Relaxed structures: R-3m SrZrN2(10-14) on Fd-3m Ge(110)

3 cells of SrZrN2(10-14) on 3 of Ge(110), with [20-2-1] along [1-1-2]; the film is strained by −2.1% and −3.1% in the plane and +1.3% along its normal. The learned potential PET-MAD placed the film on the substrate, for up to three pairs of terminations. DFT then relaxed up to 6 Å on each side of the interface, with the rest of the substrate held and the rest of the film rigid, and the same atoms of each slab alone.

The strained slab of R-3m SrZrN2(10-14) alone (60 N, 30 Sr and 30 Zr atoms), relaxed in r2SCAN+rVV10:
120
Lattice="4.0008 5.658 0 -8.0016 5.658 0 0 0 35.84" pbc="T T F"
Sr 0.129 5.445 6.53
Sr -2.538 7.331 6.531
Sr -5.205 9.218 6.532
N 0.3 2.858 6.799
N -2.367 4.744 6.799
N -5.035 6.63 6.799
Zr -1.872 2.619 7.023
Zr -4.539 4.505 7.023
N 2.569 6.067 7.033
Zr -7.206 6.391 7.023
N -0.098 7.953 7.033
N -2.765 9.839 7.033
N -1.929 2.537 9.115
N -4.596 4.424 9.115
N -7.263 6.309 9.115
Sr 0.556 3.223 9.281
Sr -2.111 5.109 9.281
Zr 2.497 5.966 9.259
Sr -4.778 6.995 9.281
Zr -0.17 7.851 9.259
Zr -2.837 9.738 9.259
N 0.332 5.734 9.45
N -2.336 7.62 9.449
N -5.003 9.506 9.449
N 2.502 5.969 11.575
N -0.166 7.855 11.575
N -2.833 9.741 11.575
Sr -1.706 2.856 11.746
Sr -4.373 4.742 11.746
Zr 0.296 5.684 11.747
Sr -7.04 6.628 11.746
Zr -2.371 7.57 11.747
Zr -5.038 9.456 11.747
N 0.756 3.513 11.919
N -1.912 5.399 11.919
N -4.579 7.285 11.919
N 0.261 5.629 14.045
N -2.407 7.515 14.045
N -5.074 9.401 14.045
Zr 0.723 3.458 14.217
Zr -1.945 5.344 14.217
Sr 2.721 6.288 14.216
Zr -4.612 7.23 14.217
Sr 0.054 8.174 14.216
Sr -2.613 10.06 14.216
N -1.485 3.173 14.389
N -4.152 5.059 14.389
N -6.82 6.945 14.389
N 0.687 3.403 16.515
N -1.98 5.289 16.515
N -4.647 7.175 16.515
Zr -1.518 3.118 16.687
Zr -4.186 5.004 16.687
Sr 0.481 5.948 16.686
Zr -6.853 6.89 16.687
Sr -2.187 7.834 16.686
Sr -4.854 9.72 16.686
N -1.059 0.947 16.859
N -3.726 2.833 16.859
N -6.393 4.719 16.859
N -1.554 3.063 18.985
N -4.221 4.949 18.985
N -6.888 6.835 18.985
Zr -1.092 0.891 19.157
Zr -3.759 2.777 19.157
Sr 0.907 3.722 19.156
Zr -6.426 4.663 19.157
Sr -1.76 5.608 19.156
Sr -4.428 7.494 19.156
N 0.701 6.265 19.329
N -1.966 8.151 19.329
N -4.633 10.037 19.329
N -1.128 0.837 21.455
N -3.795 2.723 21.455
N -6.462 4.609 21.455
Sr -1.334 3.382 21.626
Sr -4.001 5.268 21.626
Zr 0.668 6.209 21.627
Sr -6.668 7.154 21.626
Zr -1.999 8.095 21.627
Zr -4.667 9.981 21.627
N 1.127 4.039 21.799
N -1.54 5.925 21.799
N -4.207 7.811 21.799
N 0.632 6.155 23.925
N -2.035 8.041 23.925
N -4.702 9.927 23.925
Sr -0.908 1.156 24.096
Sr -3.575 3.042 24.096
Zr 1.094 3.983 24.097
Sr -6.242 4.928 24.096
Zr -1.573 5.869 24.097
Zr -4.24 7.755 24.097
N -1.114 3.699 24.269
N -3.781 5.585 24.269
N -6.448 7.471 24.269
N 1.059 3.938 26.386
N -1.608 5.824 26.386
N -4.275 7.71 26.386
Sr 0.838 6.451 26.544
Sr -1.829 8.337 26.544
Sr -4.497 10.223 26.544
Zr -1.108 3.705 26.575
Zr -3.775 5.591 26.575
Zr -6.443 7.477 26.575
N -0.684 1.472 26.715
N -3.352 3.357 26.715
N -6.019 5.244 26.715
Zr -0.744 1.388 28.809
Zr -3.411 3.274 28.809
N -1.185 3.594 28.799
Zr -6.079 5.16 28.809
N -3.852 5.48 28.799
N -6.52 7.366 28.799
N 1.085 6.803 29.027
N -1.582 8.689 29.027
N -4.25 10.575 29.027
Sr 1.263 4.221 29.299
Sr -1.404 6.107 29.299
Sr -4.071 7.993 29.299
